Relaxed structures: Fd-3m Ge(111) on Fm-3m CaO(100)

5 cells of Ge(111) on 6 of CaO(100), with [1-21] along [011]; the film is strained by +1.7% and −2.2% in the plane and +0.3% along its normal. The learned potential PET-MAD placed the film on the substrate, for up to three pairs of terminations. DFT then relaxed up to 6 Å on each side of the interface, with the rest of the substrate held and the rest of the film rigid, and the same atoms of each slab alone.

The interface (Ca48Ge70H5O48), relaxed in r2SCAN+rVV10:
171
Lattice="-6.7783 0 0 -3.3892 -10.1675 0 0 0 56" pbc="T T F"
Ca -8.472 -8.476 7.287
Ca -5.083 -8.476 7.287
O -6.779 -6.781 7.318
O -3.39 -6.781 7.318
Ca -8.472 -5.087 7.287
Ca -5.083 -5.087 7.287
O -6.779 -3.392 7.318
O -3.39 -3.392 7.318
Ca -5.083 -1.698 7.287
Ca -1.694 -1.698 7.287
O -3.39 -0.003 7.318
O -0.001 -0.003 7.318
O -8.474 -8.473 9.663
O -5.085 -8.473 9.663
Ca -6.778 -6.779 9.653
Ca -3.389 -6.779 9.653
O -5.085 -5.084 9.663
O -1.695 -5.084 9.663
Ca -6.778 -3.39 9.653
Ca -3.389 -3.39 9.653
O -5.085 -1.695 9.663
O -1.695 -1.695 9.663
Ca -6.778 -0.001 9.653
Ca -3.389 -0.001 9.653
Ca -8.473 -8.473 12.045
Ca -5.084 -8.473 12.045
O -6.778 -6.778 12.045
O -3.389 -6.778 12.045
Ca -5.084 -5.084 12.045
Ca -1.695 -5.084 12.045
O -6.778 -3.389 12.045
O -3.389 -3.389 12.045
Ca -5.084 -1.695 12.045
Ca -1.695 -1.695 12.045
O -3.389 0 12.045
O 0 0 12.045
O -8.473 -8.473 14.442
O -5.084 -8.473 14.442
Ca -6.778 -6.778 14.442
Ca -3.389 -6.778 14.442
O -5.084 -5.084 14.442
O -1.695 -5.084 14.442
Ca -6.778 -3.389 14.442
Ca -3.389 -3.389 14.442
O -5.084 -1.695 14.442
O -1.695 -1.695 14.442
Ca -3.389 0 14.442
Ca 0 0 14.442
Ca -8.473 -8.473 16.838
Ca -5.084 -8.473 16.838
O -6.778 -6.778 16.838
O -3.389 -6.778 16.838
Ca -5.084 -5.084 16.838
Ca -1.695 -5.084 16.838
O -6.778 -3.389 16.838
O -3.389 -3.389 16.838
Ca -5.084 -1.695 16.838
Ca -1.695 -1.695 16.838
O -3.389 0 16.838
O 0 0 16.838
O -8.473 -8.473 19.235
O -5.084 -8.473 19.235
Ca -6.778 -6.778 19.235
Ca -3.389 -6.778 19.235
O -5.084 -5.084 19.235
O -1.695 -5.084 19.235
Ca -6.778 -3.389 19.235
Ca -3.389 -3.389 19.235
O -5.084 -1.695 19.235
O -1.695 -1.695 19.235
Ca -3.389 0 19.235
Ca 0 0 19.235
Ca -8.475 -8.483 21.604
Ca -5.086 -8.462 21.604
O -6.761 -6.737 21.624
O -3.412 -6.742 21.625
Ca -5.08 -5.094 21.58
Ca -1.701 -5.086 21.637
Ca -5.08 -1.684 21.58
Ca -1.701 -1.692 21.637
O -6.761 -0.04 21.624
O -3.412 -0.036 21.625
O -6.708 -3.389 21.715
O -3.46 -3.389 21.713
O -8.49 -8.567 23.816
O -5.1 -8.377 23.815
O -1.702 -5.106 23.856
O -1.702 -1.672 23.856
Ca -6.704 -10.082 24.1
Ca -3.466 -10.101 24.071
Ca -3.315 -6.862 24.101
Ca -6.855 -6.844 24.071
Ca -6.898 -3.388 24.168
Ca -3.245 -3.389 24.214
O -5.076 -5.148 24.713
O -5.076 -1.629 24.713
Ge -5.03 -5.364 26.63
Ge -5.03 -1.415 26.629
Ge -4.957 -9.545 26.698
Ge -8.348 -7.401 26.699
Ge -1.552 -3.389 26.734
Ge -7.271 -9.463 27.459
Ge -3.882 -7.479 27.461
Ge -3.83 -3.387 27.531
Ge -7.307 -5.402 27.619
Ge -0.529 -1.373 27.619
Ge -7.253 -9.512 29.948
Ge -3.863 -7.423 29.949
Ge -7.2 -5.419 30.05
Ge -3.867 -3.384 29.994
Ge -7.2 -1.349 30.049
Ge -9.529 -9.453 30.801
Ge -6.139 -7.481 30.801
Ge -2.737 -5.412 30.796
Ge -6.126 -3.383 30.849
Ge -2.737 -1.353 30.796
Ge -9.527 -9.479 33.263
Ge -6.138 -7.446 33.263
Ge -2.749 -5.412 33.263
Ge -6.138 -3.379 33.263
Ge -2.749 -1.345 33.263
Ge -5.033 -9.48 34.087
Ge -8.422 -7.446 34.087
Ge -5.033 -5.413 34.087
Ge -1.643 -3.379 34.087
Ge -5.033 -1.346 34.087
Ge -5.009 -9.479 36.539
Ge -8.398 -7.446 36.539
Ge -5.009 -5.412 36.539
Ge -1.62 -3.379 36.539
Ge -5.009 -1.345 36.539
Ge -7.292 -9.48 37.363
Ge -3.903 -7.446 37.363
Ge -7.292 -5.413 37.363
Ge -3.903 -3.379 37.363
Ge -0.514 -1.346 37.363
Ge -7.268 -9.479 39.815
Ge -3.879 -7.446 39.815
Ge -7.268 -5.412 39.815
Ge -3.879 -3.379 39.815
Ge -0.49 -1.345 39.815
Ge -9.552 -9.48 40.639
Ge -6.162 -7.446 40.639
Ge -2.773 -5.413 40.639
Ge -6.162 -3.379 40.639
Ge -2.773 -1.346 40.639
Ge -9.563 -9.485 43.088
Ge -6.174 -7.451 43.088
Ge -2.784 -5.417 43.088
Ge -6.174 -3.384 43.088
Ge -2.784 -1.35 43.088
Ge -5.072 -9.485 43.915
Ge -8.461 -7.451 43.915
Ge -5.072 -5.418 43.915
Ge -1.683 -3.384 43.915
Ge -5.072 -1.351 43.915
Ge -5.078 -9.486 46.36
Ge -8.467 -7.452 46.36
Ge -5.078 -5.419 46.36
Ge -1.688 -3.385 46.36
Ge -5.077 -1.351 46.36
Ge -7.366 -9.486 47.144
Ge -3.977 -7.452 47.144
Ge -7.366 -5.419 47.144
Ge -3.977 -3.385 47.144
Ge -0.588 -1.352 47.144
H -7.381 -9.488 48.686
H -3.992 -7.455 48.686
H -7.381 -5.421 48.686
H -3.992 -3.388 48.686
H -0.603 -1.354 48.686

The strained slab of Fd-3m Ge(111) alone (Ge70H5), relaxed in r2SCAN+rVV10:
75
Lattice="-6.7783 0 0 -3.3892 -10.1675 0 0 0 35.84" pbc="T T F"
Ge -4.992 -9.479 6.731
Ge -8.386 -7.463 6.723
Ge -1.564 -3.391 6.704
Ge -5.039 -5.469 7.708
Ge -5.038 -1.309 7.707
Ge -7.218 -9.356 7.908
Ge -3.827 -7.59 7.912
Ge -7.473 -5.439 7.883
Ge -0.694 -1.35 7.881
Ge -3.738 -3.39 7.97
Ge -7.25 -9.49 10.382
Ge -3.861 -7.453 10.385
Ge -7.218 -5.422 10.364
Ge -7.219 -1.352 10.363
Ge -3.834 -3.388 10.455
Ge -9.533 -9.492 11.243
Ge -6.143 -7.45 11.243
Ge -2.739 -5.441 11.245
Ge -6.143 -3.387 11.245
Ge -2.739 -1.332 11.244
Ge -9.55 -9.487 13.693
Ge -6.161 -7.454 13.693
Ge -2.771 -5.42 13.693
Ge -6.161 -3.387 13.693
Ge -2.771 -1.353 13.693
Ge -5.055 -9.488 14.517
Ge -8.444 -7.454 14.517
Ge -5.055 -5.421 14.517
Ge -1.666 -3.387 14.517
Ge -5.055 -1.354 14.517
Ge -5.031 -9.487 16.969
Ge -8.42 -7.454 16.969
Ge -5.031 -5.42 16.969
Ge -1.642 -3.387 16.969
Ge -5.031 -1.353 16.969
Ge -7.314 -9.488 17.793
Ge -3.925 -7.454 17.793
Ge -7.314 -5.421 17.793
Ge -3.925 -3.387 17.793
Ge -0.536 -1.354 17.793
Ge -7.29 -9.487 20.245
Ge -3.901 -7.454 20.245
Ge -7.29 -5.42 20.245
Ge -3.901 -3.387 20.245
Ge -0.512 -1.353 20.245
Ge -9.574 -9.488 21.069
Ge -6.184 -7.454 21.069
Ge -2.795 -5.421 21.069
Ge -6.184 -3.387 21.069
Ge -2.795 -1.354 21.069
Ge -9.585 -9.492 23.518
Ge -6.196 -7.459 23.518
Ge -2.807 -5.425 23.518
Ge -6.196 -3.392 23.518
Ge -2.807 -1.358 23.518
Ge -5.094 -9.492 24.344
Ge -8.484 -7.459 24.344
Ge -5.094 -5.426 24.344
Ge -1.705 -3.392 24.344
Ge -5.094 -1.359 24.344
Ge -5.1 -9.493 26.789
Ge -8.489 -7.46 26.789
Ge -5.1 -5.426 26.789
Ge -1.71 -3.393 26.789
Ge -5.1 -1.359 26.789
Ge -7.388 -9.494 27.574
Ge -3.999 -7.46 27.574
Ge -7.388 -5.427 27.574
Ge -3.999 -3.393 27.574
Ge -0.61 -1.36 27.574
H -7.403 -9.496 29.115
H -4.014 -7.462 29.115
H -7.403 -5.429 29.115
H -4.014 -3.395 29.115
H -0.625 -1.362 29.115
